Relaxed structures from a DFT study of N(CH3)2 adsorbed on Cu(111)

They can include metastable forms and reference structures, such as a clean host or a free molecule. Learned potentials proposed many of the starting structures, and made any amorphous part.

A slab (C2Cu64H6N), relaxed in rev-vdW-DF2 with the first 32 atoms held:
73
Lattice="10.2041 0 0 -5.102 8.837 0 0 0 22.5" pbc="T T F"
Cu 1.276 0.736 6
Cu 3.826 0.736 6
Cu 6.378 0.736 6
Cu 8.929 0.736 6
Cu 0 2.946 6
Cu 2.551 2.946 6
Cu 5.102 2.946 6
Cu 7.653 2.946 6
Cu -1.276 5.155 6
Cu 1.275 5.155 6
Cu 3.826 5.155 6
Cu 6.378 5.155 6
Cu -2.551 7.364 6
Cu 0 7.364 6
Cu 2.551 7.364 6
Cu 5.102 7.364 6
Cu 0 0 8.083
Cu 2.551 0 8.083
Cu 5.102 0 8.083
Cu 7.653 0 8.083
Cu -1.276 2.209 8.083
Cu 1.275 2.209 8.083
Cu 3.826 2.209 8.083
Cu 6.378 2.209 8.083
Cu -2.551 4.418 8.083
Cu 0 4.418 8.083
Cu 2.551 4.418 8.083
Cu 5.102 4.418 8.083
Cu -3.827 6.628 8.083
Cu -1.276 6.628 8.083
Cu 1.276 6.628 8.083
Cu 3.826 6.628 8.083
Cu 2.51 1.499 10.137
Cu 5.061 1.497 10.124
Cu -1.302 3.698 10.148
Cu 1.242 3.702 10.146
Cu 3.783 3.705 10.137
Cu 6.349 3.69 10.137
Cu -2.577 5.906 10.148
Cu -0.027 5.906 10.148
Cu 5.07 5.898 10.13
Cu -3.848 8.125 10.13
Cu -1.297 8.121 10.137
Cu -0.061 1.476 10.195
Cu 7.642 1.476 10.168
Cu 2.518 5.943 10.195
Cu 1.267 8.108 10.168
Cu 3.79 8.121 10.184
Cu 6.269 0.799 12.13
Cu 5.148 7.338 12.127
Cu 1.256 0.757 12.194
Cu 3.769 0.762 12.193
Cu -0.035 2.968 12.216
Cu 2.508 2.97 12.21
Cu 5.051 2.982 12.193
Cu 7.621 2.977 12.191
Cu -1.303 5.171 12.216
Cu 1.238 5.174 12.216
Cu 3.799 5.161 12.194
Cu 6.36 5.153 12.2
Cu -2.558 7.38 12.2
Cu -0.043 7.376 12.191
Cu 8.905 0.754 12.374
Cu 2.524 7.375 12.374
N 3.15 8.492 13.941
H 6.41 0.716 14.242
H 4.987 7.431 14.26
C 7.229 0.245 14.818
C 4.166 7.906 14.829
H 7.668 1.029 15.464
H 3.721 7.127 15.478
H 1.67 8.311 15.467
H 4.619 8.681 15.476

A slab (C2Cu64H6N), relaxed in rev-vdW-DF2 with the first 32 atoms held:
73
Lattice="10.2041 0 0 -5.102 8.837 0 0 0 22.5" pbc="T T F"
Cu 1.276 0.736 6
Cu 3.826 0.736 6
Cu 6.378 0.736 6
Cu 8.929 0.736 6
Cu 0 2.946 6
Cu 2.551 2.946 6
Cu 5.102 2.946 6
Cu 7.653 2.946 6
Cu -1.276 5.155 6
Cu 1.275 5.155 6
Cu 3.826 5.155 6
Cu 6.378 5.155 6
Cu -2.551 7.364 6
Cu 0 7.364 6
Cu 2.551 7.364 6
Cu 5.102 7.364 6
Cu 0 0 8.083
Cu 2.551 0 8.083
Cu 5.102 0 8.083
Cu 7.653 0 8.083
Cu -1.276 2.209 8.083
Cu 1.275 2.209 8.083
Cu 3.826 2.209 8.083
Cu 6.378 2.209 8.083
Cu -2.551 4.418 8.083
Cu 0 4.418 8.083
Cu 2.551 4.418 8.083
Cu 5.102 4.418 8.083
Cu -3.827 6.628 8.083
Cu -1.276 6.628 8.083
Cu 1.276 6.628 8.083
Cu 3.826 6.628 8.083
Cu -0.026 1.488 10.149
Cu 2.517 1.492 10.146
Cu 5.059 1.495 10.137
Cu 7.624 1.481 10.137
Cu -1.302 3.697 10.148
Cu 1.249 3.696 10.149
Cu 6.346 3.688 10.13
Cu -2.572 5.915 10.13
Cu -0.022 5.912 10.137
Cu -1.317 8.127 10.137
Cu 1.234 8.124 10.124
Cu 3.793 3.733 10.195
Cu 2.543 5.899 10.168
Cu 5.066 5.912 10.184
Cu -3.888 8.104 10.195
Cu 3.815 8.104 10.168
Cu 6.423 5.128 12.126
Cu 2.442 7.426 12.13
Cu 1.24 0.758 12.216
Cu 3.784 0.761 12.21
Cu 6.327 0.773 12.194
Cu 8.896 0.767 12.191
Cu 7.636 2.943 12.2
Cu -0.028 2.961 12.216
Cu 2.514 2.964 12.216
Cu 5.075 2.951 12.194
Cu -1.283 5.171 12.2
Cu 1.233 5.167 12.191
Cu -2.57 7.385 12.194
Cu -0.057 7.389 12.194
Cu 3.8 5.165 12.375
Cu 5.078 7.381 12.376
N 4.425 6.28 13.943
H 2.579 7.335 14.244
H 6.268 5.228 14.259
C 5.442 5.694 14.829
C 3.4 6.866 14.82
H 5.001 4.911 15.474
H 2.945 6.091 15.467
H 5.889 6.47 15.481
H 3.836 7.649 15.468
